Relaxed crystal structures

Cs2Ca2BrCl5 (I4/mmm), relaxed in r2SCAN+rVV10:
{"group": "I4/mmm", "cell": {"a": 7.584, "c": 11.034}, "sites": [["Cs", "4c", 0, 0.5, 0], ["Ca", "4e", 0, 0, 0.2565], ["Br", "2a", 0, 0, 0], ["Cl", "2b", 0, 0, 0.5], ["Cl", "8f", 0.25, 0.25, 0.25]]}

Cs2Ca2BrCl5 (I422), relaxed in r2SCAN+rVV10:
{"group": "I422", "cell": {"a": 7.538, "c": 11.115}, "sites": [["Cs", "4c", 0, 0.5, 0], ["Ca", "4e", 0, 0, 0.2566], ["Br", "2a", 0, 0, 0], ["Cl", "2b", 0, 0, 0.5], ["Cl", "8j", 0.2166, 0.7166, 0.25]]}

Cs2Ca2BrCl5 (Amm2), relaxed in r2SCAN+rVV10:
{"group": "Amm2", "cell": {"a": 10.939, "b": 4.097, "c": 13.754}, "sites": [["Cs", "2a", 0, 0, 0.2439], ["Cs", "2b", 0.5, 0, 0.748], ["Ca", "4c", 0.2577, 0, -0.0008], ["Br", "2a", 0, 0, 0.9597], ["Cl", "2b", 0.5, 0, 0.0408], ["Cl", "4c", 0.2204, 0, 0.6294], ["Cl", "4c", 0.2883, 0, 0.3682]]}

Cs2Ca2BrCl5 (P4/m), relaxed in r2SCAN+rVV10:
{"group": "P4/m", "cell": {"a": 7.54, "c": 5.568}, "sites": [["Cs", "2f", 0, 0.5, 0.5], ["Ca", "1a", 0, 0, 0], ["Ca", "1c", 0.5, 0.5, 0], ["Br", "1b", 0, 0, 0.5], ["Cl", "1d", 0.5, 0.5, 0.5], ["Cl", "4j", 0.2178, 0.2827, 0]]}
